Relaxed structures from a DFT study of an ordered alloy with C on 1 of 16 Si sites in Si (Fd-3m); neutral Si15C cell of symmetry F-43m, in shear on (111) along [11-2]

They can include metastable forms, forms that only their symmetry keeps from distorting, and reference structures, such as a clean host or a free molecule. Many lattices were held, and may come from another functional.

The crystal with its guest (Si15C), relaxed in r2SCAN with the lattice free:
{"group": "F-43m", "cell": {"a": 10.624}, "sites": [["C", "4a", 0, 0, 0], ["Si", "4b", 0, 0, 0.5], ["Si", "16e", 0.1125, 0.1125, 0.8875], ["Si", "16e", 0.1255, 0.1255, 0.3745], ["Si", "24g", 0.0006, 0.25, 0.75]]}

The crystal with its guest (Si15C), relaxed in r2SCAN with its shear strain held at 1.4% and its other strains free:
{"group": "Cm", "cell": {"a": 12.953, "b": 7.522, "c": 7.559, "beta": 125.51}, "sites": [["C", "2a", 0.0001, 0, 0.0002], ["Si", "2a", 0.0007, 0.5, 0.0005], ["Si", "2a", 0.3748, 0, 0.6262], ["Si", "2a", 0.3748, 0, 0.1239], ["Si", "2a", 0.3875, 0.5, 0.1124], ["Si", "2a", 0.3875, 0.5, 0.6627], ["Si", "2a", 0.4988, 0.5, 0.4987], ["Si", "2a", 0.4999, 0, 0.4997], ["Si", "4b", 0.1127, 0.2249, 0.1128], ["Si", "4b", 0.1256, 0.2487, 0.6257], ["Si", "4b", 0.2498, 0.2505, 0.0001], ["Si", "4b", 0.2498, 0.2506, 0.4992]]}

The crystal with its guest (Si15C), relaxed in r2SCAN with its shear strain held at 3.5% and its other strains free:
{"group": "Cm", "cell": {"a": 12.869, "b": 7.538, "c": 7.628, "beta": 125.92}, "sites": [["C", "2a", 0.0002, 0, 0.0004], ["Si", "2a", 0.0009, 0.5, 0.0005], ["Si", "2a", 0.3753, 0, 0.6271], ["Si", "2a", 0.3754, 0, 0.1246], ["Si", "2a", 0.3874, 0.5, 0.1123], ["Si", "2a", 0.3875, 0.5, 0.6631], ["Si", "2a", 0.498, 0.5, 0.4977], ["Si", "2a", 0.4997, 0, 0.4994], ["Si", "4b", 0.113, 0.2247, 0.1132], ["Si", "4b", 0.1256, 0.2484, 0.6259], ["Si", "4b", 0.2496, 0.2503, 0.9994], ["Si", "4b", 0.2496, 0.2505, 0.499]]}

The crystal with its guest (Si15C), relaxed in r2SCAN with its shear strain held at 7% and its other strains free:
{"group": "Cm", "cell": {"a": 12.745, "b": 7.564, "c": 7.746, "beta": 126.72}, "sites": [["C", "2a", 0.0004, 0, 0.0007], ["Si", "2a", 0.0012, 0.5, 0.0006], ["Si", "2a", 0.3761, 0, 0.6286], ["Si", "2a", 0.3763, 0, 0.1255], ["Si", "2a", 0.3875, 0.5, 0.112], ["Si", "2a", 0.3877, 0.5, 0.6639], ["Si", "2a", 0.4963, 0.5, 0.4958], ["Si", "2a", 0.4994, 0, 0.499], ["Si", "4b", 0.1136, 0.2243, 0.1139], ["Si", "4b", 0.1257, 0.2477, 0.6262], ["Si", "4b", 0.249, 0.2502, 0.9983], ["Si", "4b", 0.2493, 0.2505, 0.4985]]}

The crystal with its guest (Si15C), relaxed in r2SCAN with its shear strain held at 10.5% and its other strains free:
{"group": "Cm", "cell": {"a": 12.636, "b": 7.59, "c": 7.865, "beta": 127.64}, "sites": [["C", "2a", 0.0006, 0, 0.0009], ["Si", "2a", 0.0015, 0.5, 0.0009], ["Si", "2a", 0.3771, 0, 0.6301], ["Si", "2a", 0.3774, 0, 0.1265], ["Si", "2a", 0.3877, 0.5, 0.1116], ["Si", "2a", 0.388, 0.5, 0.6649], ["Si", "2a", 0.4943, 0.5, 0.4938], ["Si", "2a", 0.4991, 0, 0.4987], ["Si", "4b", 0.1142, 0.2239, 0.1146], ["Si", "4b", 0.1257, 0.2469, 0.6262], ["Si", "4b", 0.2485, 0.2499, 0.9971], ["Si", "4b", 0.2488, 0.2503, 0.4984]]}

The crystal with its guest (Si15C), relaxed in r2SCAN with its shear strain held at 14% and its other strains free:
{"group": "Cm", "cell": {"a": 12.535, "b": 7.615, "c": 7.983, "beta": 128.63}, "sites": [["C", "2a", 0.0007, 0, 0.0011], ["Si", "2a", 0.0019, 0.5, 0.0014], ["Si", "2a", 0.3783, 0, 0.6318], ["Si", "2a", 0.3785, 0, 0.1275], ["Si", "2a", 0.3881, 0.5, 0.1112], ["Si", "2a", 0.3885, 0.5, 0.6662], ["Si", "2a", 0.4919, 0.5, 0.4911], ["Si", "2a", 0.4988, 0, 0.4983], ["Si", "4b", 0.1148, 0.2233, 0.1151], ["Si", "4b", 0.1258, 0.2461, 0.6265], ["Si", "4b", 0.2479, 0.2499, 0.9964], ["Si", "4b", 0.2482, 0.2503, 0.4978]]}

The crystal with its guest (Si15C), relaxed in r2SCAN with its shear strain held at 17.5% and its other strains free:
{"group": "Cm", "cell": {"a": 12.447, "b": 7.637, "c": 8.099, "beta": 129.71}, "sites": [["C", "2a", 0.0009, 0, 0.0014], ["Si", "2a", 0.0024, 0.5, 0.002], ["Si", "2a", 0.3795, 0, 0.6335], ["Si", "2a", 0.3798, 0, 0.1284], ["Si", "2a", 0.3887, 0.5, 0.1102], ["Si", "2a", 0.3892, 0.5, 0.6684], ["Si", "2a", 0.4887, 0.5, 0.4877], ["Si", "2a", 0.4984, 0, 0.4981], ["Si", "4b", 0.1157, 0.2229, 0.1159], ["Si", "4b", 0.1257, 0.245, 0.6264], ["Si", "4b", 0.2472, 0.2498, 0.9955], ["Si", "4b", 0.2476, 0.2502, 0.4974]]}

The crystal with its guest (Si15C), relaxed in r2SCAN with its shear strain held at 21% and its other strains free:
{"group": "Cm", "cell": {"a": 12.37, "b": 7.652, "c": 8.217, "beta": 130.82}, "sites": [["C", "2a", 0.001, 0, 0.0013], ["Si", "2a", 0.0027, 0.5, 0.0025], ["Si", "2a", 0.3811, 0, 0.6355], ["Si", "2a", 0.3812, 0, 0.1293], ["Si", "2a", 0.3896, 0.5, 0.1093], ["Si", "2a", 0.3902, 0.5, 0.6712], ["Si", "2a", 0.4851, 0.5, 0.484], ["Si", "2a", 0.4979, 0, 0.4975], ["Si", "4b", 0.1169, 0.2226, 0.117], ["Si", "4b", 0.1256, 0.2439, 0.6264], ["Si", "4b", 0.2464, 0.2497, 0.9944], ["Si", "4b", 0.2468, 0.2501, 0.497]]}

The crystal with its guest (Si15C), relaxed in r2SCAN with its shear strain held at 24.5% and its other strains free:
{"group": "Cm", "cell": {"a": 12.307, "b": 7.672, "c": 8.333, "beta": 132.02}, "sites": [["C", "2a", 0.0012, 0, 0.0015], ["Si", "2a", 0.0027, 0.5, 0.0026], ["Si", "2a", 0.3825, 0, 0.6371], ["Si", "2a", 0.3827, 0, 0.1301], ["Si", "2a", 0.3906, 0.5, 0.1081], ["Si", "2a", 0.3913, 0.5, 0.6745], ["Si", "2a", 0.4813, 0.5, 0.4801], ["Si", "2a", 0.4971, 0, 0.497], ["Si", "4b", 0.1182, 0.2224, 0.1183], ["Si", "4b", 0.1256, 0.2429, 0.626], ["Si", "4b", 0.2455, 0.2498, 0.9935], ["Si", "4b", 0.246, 0.2503, 0.4967]]}

The crystal with its guest (Si15C), relaxed in r2SCAN with its shear strain held at 31.5% and its other strains free:
{"group": "Cm", "cell": {"a": 12.187, "b": 7.716, "c": 8.554, "beta": 134.44}, "sites": [["C", "2a", 0.0015, 0, 0.0017], ["Si", "2a", 0.0047, 0.5, 0.0047], ["Si", "2a", 0.3867, 0, 0.6414], ["Si", "2a", 0.3867, 0, 0.1325], ["Si", "2a", 0.3928, 0.5, 0.1051], ["Si", "2a", 0.3932, 0.5, 0.6811], ["Si", "2a", 0.4712, 0.5, 0.4704], ["Si", "2a", 0.4954, 0, 0.4954], ["Si", "4b", 0.121, 0.2208, 0.121], ["Si", "4b", 0.1249, 0.2405, 0.6251], ["Si", "4b", 0.2439, 0.2497, 0.9917], ["Si", "4b", 0.2441, 0.2499, 0.4961]]}

The crystal with its guest (Si15C), relaxed in r2SCAN with its shear strain held at 35% and its other strains free:
{"group": "Cm", "cell": {"a": 12.102, "b": 7.732, "c": 8.478, "beta": 134.3}, "sites": [["C", "2a", 0.5, 0.5, 0.0012], ["Si", "2a", 0.0001, 0, 0.4943], ["Si", "2a", 0.2087, 0, 0.1013], ["Si", "2a", 0.2447, 0.5, 0.1358], ["Si", "2a", 0.256, 0, 0.6468], ["Si", "2a", 0.2913, 0.5, 0.684], ["Si", "2a", 0.4999, 0, 0.0092], ["Si", "2a", 0.5, 0, 0.4611], ["Si", "4b", 0.0002, 0.2619, 0.6232], ["Si", "4b", 0.2464, 0.2518, 0.9894], ["Si", "4b", 0.2531, 0.2483, 0.496], ["Si", "4b", 0.5, 0.2812, 0.1245]]}

The crystal with its guest (Si15C), relaxed in r2SCAN with its shear strain held at 28% and its other strains free:
{"group": "Cm", "cell": {"a": 12.241, "b": 7.699, "c": 8.443, "beta": 133.22}, "sites": [["C", "2a", 0.0014, 0, 0.0016], ["Si", "2a", 0.0031, 0.5, 0.003], ["Si", "2a", 0.384, 0, 0.6386], ["Si", "2a", 0.3845, 0, 0.1314], ["Si", "2a", 0.3916, 0.5, 0.1068], ["Si", "2a", 0.3922, 0.5, 0.6775], ["Si", "2a", 0.4773, 0.5, 0.4764], ["Si", "2a", 0.4963, 0, 0.4964], ["Si", "4b", 0.1193, 0.2218, 0.1193], ["Si", "4b", 0.1255, 0.242, 0.6258], ["Si", "4b", 0.2449, 0.2499, 0.9928], ["Si", "4b", 0.2451, 0.2503, 0.4963]]}

The crystal with its guest (Si15C), relaxed in PBEsol with the lattice free:
{"group": "F-43m", "cell": {"a": 10.606}, "sites": [["C", "4d", 0.25, 0.25, 0.75], ["Si", "4c", 0.25, 0.25, 0.25], ["Si", "16e", 0.1243, 0.1243, 0.1243], ["Si", "16e", 0.1383, 0.1383, 0.6383], ["Si", "24f", 0, 0, 0.2517]]}

The crystal with its guest (Si15C), relaxed in PBEsol with its shear strain held at 1.4% and its other strains free:
{"group": "Cm", "cell": {"a": 12.932, "b": 7.51, "c": 7.546, "beta": 125.51}, "sites": [["C", "2a", 0, 0, 0.0001], ["Si", "2a", 0.0017, 0.5, 0.0015], ["Si", "2a", 0.3746, 0, 0.6265], ["Si", "2a", 0.3747, 0, 0.1234], ["Si", "2a", 0.3883, 0.5, 0.1117], ["Si", "2a", 0.3883, 0.5, 0.6651], ["Si", "2a", 0.4977, 0.5, 0.4976], ["Si", "2a", 0.4999, 0, 0.4997], ["Si", "4b", 0.112, 0.2234, 0.1121], ["Si", "4b", 0.1258, 0.2483, 0.626], ["Si", "4b", 0.2498, 0.2515, 0.001], ["Si", "4b", 0.2498, 0.2516, 0.4981]]}

The crystal with its guest (Si15C), relaxed in PBEsol with its shear strain held at 3.5% and its other strains free:
{"group": "Cm", "cell": {"a": 12.849, "b": 7.526, "c": 7.616, "beta": 125.94}, "sites": [["C", "2a", 0.4999, 0.5, 0.9998], ["Si", "2a", 0.0003, 0.5, 0.5005], ["Si", "2a", 0.0034, 0, 0.5037], ["Si", "2a", 0.1116, 0, 0.3343], ["Si", "2a", 0.1117, 0, 0.8884], ["Si", "2a", 0.1247, 0.5, 0.8758], ["Si", "2a", 0.1249, 0.5, 0.3726], ["Si", "2a", 0.4982, 0, 0.9986], ["Si", "4b", 0.2504, 0.2485, 0.5021], ["Si", "4b", 0.2505, 0.2487, 0.9998], ["Si", "4b", 0.3742, 0.2522, 0.3739], ["Si", "4b", 0.3877, 0.2767, 0.8875]]}

The crystal with its guest (Si15C), relaxed in PBEsol with its shear strain held at 7% and its other strains free:
{"group": "Cm", "cell": {"a": 12.722, "b": 7.555, "c": 7.731, "beta": 126.75}, "sites": [["C", "2a", 0.0003, 0, 0.0004], ["Si", "2a", 0.0022, 0.5, 0.0017], ["Si", "2a", 0.3761, 0, 0.6291], ["Si", "2a", 0.3764, 0, 0.1255], ["Si", "2a", 0.3884, 0.5, 0.1113], ["Si", "2a", 0.3887, 0.5, 0.6669], ["Si", "2a", 0.4945, 0.5, 0.494], ["Si", "2a", 0.4996, 0, 0.4993], ["Si", "4b", 0.113, 0.223, 0.1133], ["Si", "4b", 0.1257, 0.2468, 0.6262], ["Si", "4b", 0.249, 0.2509, 0.9989], ["Si", "4b", 0.2492, 0.2513, 0.4977]]}

The crystal with its guest (Si15C), relaxed in PBEsol with its shear strain held at 10.5% and its other strains free:
{"group": "Cm", "cell": {"a": 12.605, "b": 7.58, "c": 7.846, "beta": 127.67}, "sites": [["C", "2a", 0.0004, 0, 0.0006], ["Si", "2a", 0.0027, 0.5, 0.0022], ["Si", "2a", 0.3773, 0, 0.631], ["Si", "2a", 0.3777, 0, 0.1267], ["Si", "2a", 0.3888, 0.5, 0.1107], ["Si", "2a", 0.3893, 0.5, 0.6686], ["Si", "2a", 0.4915, 0.5, 0.4907], ["Si", "2a", 0.4994, 0, 0.4991], ["Si", "4b", 0.1137, 0.2225, 0.114], ["Si", "4b", 0.1256, 0.2455, 0.6262], ["Si", "4b", 0.2484, 0.2507, 0.9977], ["Si", "4b", 0.2487, 0.2513, 0.4973]]}

The crystal with its guest (Si15C), relaxed in PBEsol with its shear strain held at 14% and its other strains free:
{"group": "Cm", "cell": {"a": 12.504, "b": 7.601, "c": 7.961, "beta": 128.69}, "sites": [["C", "2a", 0.4994, 0.5, 0.9993], ["Si", "2a", 0.0007, 0.5, 0.501], ["Si", "2a", 0.0124, 0, 0.5134], ["Si", "2a", 0.11, 0, 0.3291], ["Si", "2a", 0.1106, 0, 0.8903], ["Si", "2a", 0.1209, 0.5, 0.8721], ["Si", "2a", 0.1213, 0.5, 0.367], ["Si", "2a", 0.4966, 0, 0.9969], ["Si", "4b", 0.2519, 0.2488, 0.5029], ["Si", "4b", 0.2523, 0.2494, 0.0034], ["Si", "4b", 0.3746, 0.256, 0.374], ["Si", "4b", 0.3853, 0.2781, 0.8851]]}

The crystal with its guest (Si15C), relaxed in PBEsol with its shear strain held at 17.5% and its other strains free:
{"group": "Cm", "cell": {"a": 12.416, "b": 7.616, "c": 8.077, "beta": 129.77}, "sites": [["C", "2a", 0.0008, 0, 0.001], ["Si", "2a", 0.004, 0.5, 0.0039], ["Si", "2a", 0.3804, 0, 0.6351], ["Si", "2a", 0.3807, 0, 0.129], ["Si", "2a", 0.3901, 0.5, 0.1086], ["Si", "2a", 0.391, 0.5, 0.6736], ["Si", "2a", 0.483, 0.5, 0.4819], ["Si", "2a", 0.499, 0, 0.4987], ["Si", "4b", 0.1161, 0.2215, 0.1163], ["Si", "4b", 0.125, 0.2424, 0.6256], ["Si", "4b", 0.2469, 0.2505, 0.9952], ["Si", "4b", 0.2474, 0.2511, 0.4969]]}

The crystal with its guest (Si15C), relaxed in PBEsol with its shear strain held at 21% and its other strains free:
{"group": "Cm", "cell": {"a": 12.332, "b": 7.635, "c": 8.188, "beta": 130.91}, "sites": [["C", "2a", 0.0015, 0, 0.0017], ["Si", "2a", 0.0048, 0.5, 0.0047], ["Si", "2a", 0.3821, 0, 0.6373], ["Si", "2a", 0.3823, 0, 0.13], ["Si", "2a", 0.3911, 0.5, 0.1069], ["Si", "2a", 0.3922, 0.5, 0.6772], ["Si", "2a", 0.4775, 0.5, 0.4762], ["Si", "2a", 0.4985, 0, 0.4984], ["Si", "4b", 0.1178, 0.221, 0.1181], ["Si", "4b", 0.1244, 0.2405, 0.6248], ["Si", "4b", 0.246, 0.2506, 0.994], ["Si", "4b", 0.2468, 0.2512, 0.4969]]}

The crystal with its guest (Si15C), relaxed in PBEsol with its shear strain held at 28% and its other strains free:
{"group": "Cm", "cell": {"a": 12.167, "b": 7.669, "c": 8.397, "beta": 133.25}, "sites": [["C", "2a", 0.0037, 0, 0.004], ["Si", "2a", 0.01, 0.5, 0.01], ["Si", "2a", 0.3869, 0, 0.6436], ["Si", "2a", 0.3869, 0, 0.1321], ["Si", "2a", 0.3937, 0.5, 0.1035], ["Si", "2a", 0.3951, 0.5, 0.6859], ["Si", "2a", 0.46, 0.5, 0.4585], ["Si", "2a", 0.4963, 0, 0.4963], ["Si", "4b", 0.121, 0.2355, 0.6212], ["Si", "4b", 0.1234, 0.219, 0.1237], ["Si", "4b", 0.2442, 0.2506, 0.9905], ["Si", "4b", 0.2451, 0.2512, 0.4976]]}

The crystal with its guest (Si15C), relaxed in PBEsol with its shear strain held at 24.5% and its other strains free:
{"group": "Cm", "cell": {"a": 12.245, "b": 7.658, "c": 8.292, "beta": 132.08}, "sites": [["C", "2a", 0.0025, 0, 0.0027], ["Si", "2a", 0.0072, 0.5, 0.0071], ["Si", "2a", 0.3839, 0, 0.64], ["Si", "2a", 0.3845, 0, 0.1309], ["Si", "2a", 0.3923, 0.5, 0.1052], ["Si", "2a", 0.3936, 0.5, 0.6814], ["Si", "2a", 0.4698, 0.5, 0.4687], ["Si", "2a", 0.4973, 0, 0.4975], ["Si", "4b", 0.1203, 0.2202, 0.1205], ["Si", "4b", 0.1228, 0.2383, 0.6231], ["Si", "4b", 0.2454, 0.2506, 0.9925], ["Si", "4b", 0.246, 0.2514, 0.4972]]}

The crystal with its guest (Si15C), relaxed in RPBE with the lattice free:
{"group": "F-43m", "cell": {"a": 10.734}, "sites": [["C", "4d", 0.25, 0.25, 0.75], ["Si", "4c", 0.25, 0.25, 0.25], ["Si", "16e", 0.1245, 0.1245, 0.1245], ["Si", "16e", 0.1375, 0.1375, 0.6375], ["Si", "24f", 0, 0, 0.2506]]}

The crystal with its guest (Si15C), relaxed in RPBE with its shear strain held at 1.4% and its other strains free:
{"group": "Cm", "cell": {"a": 13.089, "b": 7.6, "c": 7.638, "beta": 125.51}, "sites": [["C", "2a", 0.0001, 0, 0.0002], ["Si", "2a", 0.0006, 0.5, 0.0004], ["Si", "2a", 0.3748, 0, 0.6262], ["Si", "2a", 0.3748, 0, 0.1239], ["Si", "2a", 0.3875, 0.5, 0.6626], ["Si", "2a", 0.3875, 0.5, 0.1125], ["Si", "2a", 0.4989, 0.5, 0.4988], ["Si", "2a", 0.4999, 0, 0.4997], ["Si", "4b", 0.1127, 0.2249, 0.1128], ["Si", "4b", 0.1256, 0.2487, 0.6258], ["Si", "4b", 0.2498, 0.2505, 0.0001], ["Si", "4b", 0.2498, 0.2505, 0.4992]]}

The crystal with its guest (Si15C), relaxed in RPBE with its shear strain held at 3.5% and its other strains free:
{"group": "Cm", "cell": {"a": 13.006, "b": 7.615, "c": 7.709, "beta": 125.93}, "sites": [["C", "2a", 0.0002, 0, 0.0004], ["Si", "2a", 0.0007, 0.5, 0.0004], ["Si", "2a", 0.3752, 0, 0.6271], ["Si", "2a", 0.3754, 0, 0.1245], ["Si", "2a", 0.3875, 0.5, 0.1124], ["Si", "2a", 0.3875, 0.5, 0.663], ["Si", "2a", 0.4981, 0.5, 0.4978], ["Si", "2a", 0.4997, 0, 0.4994], ["Si", "4b", 0.113, 0.2247, 0.1132], ["Si", "4b", 0.1257, 0.2484, 0.626], ["Si", "4b", 0.2495, 0.2504, 0.9994], ["Si", "4b", 0.2496, 0.2505, 0.4989]]}

The crystal with its guest (Si15C), relaxed in RPBE with its shear strain held at 7% and its other strains free:
{"group": "Cm", "cell": {"a": 12.877, "b": 7.643, "c": 7.827, "beta": 126.71}, "sites": [["C", "2a", 0.0004, 0, 0.0007], ["Si", "2a", 0.001, 0.5, 0.0005], ["Si", "2a", 0.3761, 0, 0.6285], ["Si", "2a", 0.3763, 0, 0.1255], ["Si", "2a", 0.3876, 0.5, 0.1122], ["Si", "2a", 0.3877, 0.5, 0.6638], ["Si", "2a", 0.4964, 0.5, 0.496], ["Si", "2a", 0.4994, 0, 0.499], ["Si", "4b", 0.1135, 0.2244, 0.1138], ["Si", "4b", 0.1257, 0.2477, 0.6263], ["Si", "4b", 0.2491, 0.2502, 0.9983], ["Si", "4b", 0.2492, 0.2504, 0.4985]]}

The crystal with its guest (Si15C), relaxed in RPBE with its shear strain held at 10.5% and its other strains free:
{"group": "Cm", "cell": {"a": 12.765, "b": 7.669, "c": 7.946, "beta": 127.64}, "sites": [["C", "2a", 0.0006, 0, 0.001], ["Si", "2a", 0.0013, 0.5, 0.0008], ["Si", "2a", 0.3771, 0, 0.63], ["Si", "2a", 0.3772, 0, 0.1264], ["Si", "2a", 0.3879, 0.5, 0.1119], ["Si", "2a", 0.3881, 0.5, 0.6649], ["Si", "2a", 0.4945, 0.5, 0.4939], ["Si", "2a", 0.4991, 0, 0.4987], ["Si", "4b", 0.114, 0.224, 0.1143], ["Si", "4b", 0.1258, 0.247, 0.6263], ["Si", "4b", 0.2485, 0.25, 0.9973], ["Si", "4b", 0.2488, 0.2504, 0.4982]]}

The crystal with its guest (Si15C), relaxed in RPBE with its shear strain held at 14% and its other strains free:
{"group": "Cm", "cell": {"a": 12.659, "b": 7.694, "c": 8.063, "beta": 128.62}, "sites": [["C", "2a", 0.0007, 0, 0.0011], ["Si", "2a", 0.0018, 0.5, 0.0013], ["Si", "2a", 0.3782, 0, 0.6317], ["Si", "2a", 0.3783, 0, 0.1273], ["Si", "2a", 0.3884, 0.5, 0.1115], ["Si", "2a", 0.3888, 0.5, 0.6665], ["Si", "2a", 0.4919, 0.5, 0.491], ["Si", "2a", 0.4988, 0, 0.4983], ["Si", "4b", 0.1146, 0.2234, 0.1148], ["Si", "4b", 0.1258, 0.246, 0.6266], ["Si", "4b", 0.248, 0.25, 0.9966], ["Si", "4b", 0.2482, 0.2504, 0.4976]]}

The crystal with its guest (Si15C), relaxed in RPBE with its shear strain held at 17.5% and its other strains free:
{"group": "Cm", "cell": {"a": 12.569, "b": 7.713, "c": 8.18, "beta": 129.71}, "sites": [["C", "2a", 0.0009, 0, 0.0014], ["Si", "2a", 0.0023, 0.5, 0.002], ["Si", "2a", 0.3795, 0, 0.6335], ["Si", "2a", 0.3797, 0, 0.1282], ["Si", "2a", 0.3892, 0.5, 0.1106], ["Si", "2a", 0.3897, 0.5, 0.6691], ["Si", "2a", 0.4883, 0.5, 0.4872], ["Si", "2a", 0.4984, 0, 0.498], ["Si", "4b", 0.1155, 0.2229, 0.1157], ["Si", "4b", 0.1256, 0.2448, 0.6263], ["Si", "4b", 0.2472, 0.2499, 0.9955], ["Si", "4b", 0.2476, 0.2504, 0.4974]]}

The crystal with its guest (Si15C), relaxed in RPBE with its shear strain held at 21% and its other strains free:
{"group": "Cm", "cell": {"a": 12.491, "b": 7.727, "c": 8.297, "beta": 130.84}, "sites": [["C", "2a", 0.0011, 0, 0.0014], ["Si", "2a", 0.0026, 0.5, 0.0025], ["Si", "2a", 0.381, 0, 0.6355], ["Si", "2a", 0.3811, 0, 0.1291], ["Si", "2a", 0.3902, 0.5, 0.1095], ["Si", "2a", 0.3909, 0.5, 0.6723], ["Si", "2a", 0.4843, 0.5, 0.4831], ["Si", "2a", 0.4978, 0, 0.4974], ["Si", "4b", 0.1168, 0.2225, 0.117], ["Si", "4b", 0.1254, 0.2436, 0.6261], ["Si", "4b", 0.2464, 0.25, 0.9944], ["Si", "4b", 0.2468, 0.2504, 0.497]]}

The crystal with its guest (Si15C), relaxed in RPBE with its shear strain held at 24.5% and its other strains free:
{"group": "Cm", "cell": {"a": 12.418, "b": 7.749, "c": 8.408, "beta": 132.06}, "sites": [["C", "2a", 0.0015, 0, 0.0019], ["Si", "2a", 0.003, 0.5, 0.003], ["Si", "2a", 0.3826, 0, 0.6373], ["Si", "2a", 0.3826, 0, 0.1297], ["Si", "2a", 0.3915, 0.5, 0.1081], ["Si", "2a", 0.3922, 0.5, 0.6761], ["Si", "2a", 0.4798, 0.5, 0.4789], ["Si", "2a", 0.4968, 0, 0.4967], ["Si", "4b", 0.1183, 0.2222, 0.1184], ["Si", "4b", 0.1251, 0.2425, 0.6254], ["Si", "4b", 0.2456, 0.2502, 0.9934], ["Si", "4b", 0.2461, 0.2506, 0.4969]]}

The crystal with its guest (Si15C), relaxed in RPBE with its shear strain held at 31.5% and its other strains free:
{"group": "Cm", "cell": {"a": 12.275, "b": 7.787, "c": 8.619, "beta": 134.48}, "sites": [["C", "2a", 0.0023, 0, 0.0027], ["Si", "2a", 0.0078, 0.5, 0.0078], ["Si", "2a", 0.3879, 0, 0.1327], ["Si", "2a", 0.3879, 0, 0.6436], ["Si", "2a", 0.3934, 0.5, 0.104], ["Si", "2a", 0.3942, 0.5, 0.6842], ["Si", "2a", 0.4643, 0.5, 0.4632], ["Si", "2a", 0.495, 0, 0.495], ["Si", "4b", 0.1227, 0.2384, 0.6227], ["Si", "4b", 0.123, 0.2198, 0.1231], ["Si", "4b", 0.2436, 0.2496, 0.9907], ["Si", "4b", 0.2442, 0.2499, 0.4969]]}

The crystal with its guest (Si15C), relaxed in RPBE with its shear strain held at 28% and its other strains free:
{"group": "Cm", "cell": {"a": 12.341, "b": 7.769, "c": 8.516, "beta": 133.22}, "sites": [["C", "2a", 0.0021, 0, 0.0023], ["Si", "2a", 0.0046, 0.5, 0.0045], ["Si", "2a", 0.3846, 0, 0.6397], ["Si", "2a", 0.385, 0, 0.1315], ["Si", "2a", 0.3924, 0.5, 0.1063], ["Si", "2a", 0.3934, 0.5, 0.6802], ["Si", "2a", 0.4732, 0.5, 0.472], ["Si", "2a", 0.4959, 0, 0.4958], ["Si", "4b", 0.1202, 0.2213, 0.1204], ["Si", "4b", 0.1241, 0.2407, 0.6245], ["Si", "4b", 0.2448, 0.2501, 0.9922], ["Si", "4b", 0.2452, 0.2506, 0.4968]]}
